Relaxed surfaces of HfNi (Pnma)

Miller indices refer to the conventional cell with roughly a = 6.1 Å, b = 4.0 Å, c = 5.2 Å. A slab's termination, or an adsorbate's site, needn't be the most stable one. Unless it was free, the lattice is the bulk crystal's, which may come from another functional.

A (001) slab (12 Hf and 12 Ni atoms), relaxed in r2SCAN:
24
Lattice="4.1411 0 0 0 6.1725 0 0 0 28.5951" pbc="T T F"
Hf 1.035 5.16 7.633
Ni 3.106 3.45 7.712
Ni 3.106 0.394 8.466
Hf 1.035 2.086 8.583
Hf 3.106 4.318 9.995
Ni 1.035 6.069 9.97
Hf 3.106 1.191 11.055
Ni 1.035 2.863 11.062
Ni 3.106 3.38 12.51
Hf 1.035 5.095 12.509
Ni 3.106 0.245 13.554
Hf 1.035 1.978 13.57
Hf 3.106 4.195 15.025
Ni 1.035 5.928 15.041
Hf 3.106 1.077 16.086
Ni 1.035 2.793 16.085
Ni 3.106 3.31 17.533
Hf 1.035 4.982 17.54
Ni 3.106 0.104 18.625
Hf 1.035 1.855 18.6
Hf 3.106 4.086 20.012
Ni 1.035 5.778 20.129
Ni 1.035 2.723 20.883
Hf 3.106 1.013 20.962

A (102) slab (20 Hf and 20 Ni atoms), relaxed in r2SCAN:
40
Lattice="4.1411 0 0 0 13.3261 0 0 0 25.4715" pbc="T T F"
Ni 1.035 11.65 7.762
Hf 1.035 4.204 7.892
Ni 1.035 8.586 7.917
Hf 1.035 1.005 8.058
Hf 3.106 10.19 8.345
Ni 3.106 2.688 8.366
Hf 3.106 6.971 8.421
Ni 3.106 12.836 8.649
Ni 1.035 6.095 9.72
Ni 1.035 2.758 9.923
Hf 1.035 11.976 10.217
Hf 3.106 4.496 10.357
Hf 1.035 8.725 10.381
Hf 3.106 1.236 10.62
Ni 3.106 10.395 10.905
Ni 3.106 7.088 10.984
Ni 1.035 0.422 12.179
Hf 1.035 6.296 12.44
Ni 1.035 10.488 12.464
Hf 1.035 3.01 12.576
Hf 3.106 12.157 12.895
Ni 3.106 4.679 13.008
Hf 3.106 8.872 13.032
Ni 3.106 1.419 13.292
Ni 1.035 8.08 14.487
Ni 1.035 4.772 14.566
Hf 1.035 0.605 14.851
Hf 3.106 6.442 15.09
Hf 1.035 10.672 15.115
Hf 3.106 3.191 15.255
Ni 3.106 12.409 15.548
Ni 3.106 9.073 15.752
Ni 1.035 2.332 16.822
Hf 1.035 4.978 17.126
Hf 1.035 8.196 17.051
Ni 1.035 12.479 17.105
Hf 3.106 0.837 17.414
Ni 3.106 6.582 17.555
Hf 3.106 10.963 17.579
Ni 3.106 3.517 17.71

A (101) slab (12 Hf and 12 Ni atoms), relaxed in r2SCAN:
24
Lattice="4.1411 0 0 0 7.9552 0 0 0 26.3927" pbc="T T F"
Hf 1.035 5.831 7.763
Ni 3.106 4.481 8.535
Hf 1.035 2.765 8.635
Ni 1.035 0.085 9.011
Ni 3.106 1.479 9.611
Ni 1.035 4.942 10.027
Hf 3.106 6.767 10.009
Hf 3.106 3.67 11.083
Hf 1.035 1.086 11.385
Hf 1.035 5.916 12.507
Ni 3.106 7.634 12.493
Ni 1.035 3.289 12.789
Ni 3.106 4.585 13.603
Ni 1.035 0.24 13.899
Hf 3.106 1.958 13.885
Hf 3.106 6.788 15.008
Hf 1.035 4.204 15.31
Hf 1.035 1.107 16.383
Ni 3.106 2.932 16.366
Ni 1.035 6.395 16.781
Ni 3.106 7.789 17.382
Hf 3.106 5.109 17.758
Ni 1.035 3.393 17.858
Hf 3.106 2.043 18.63
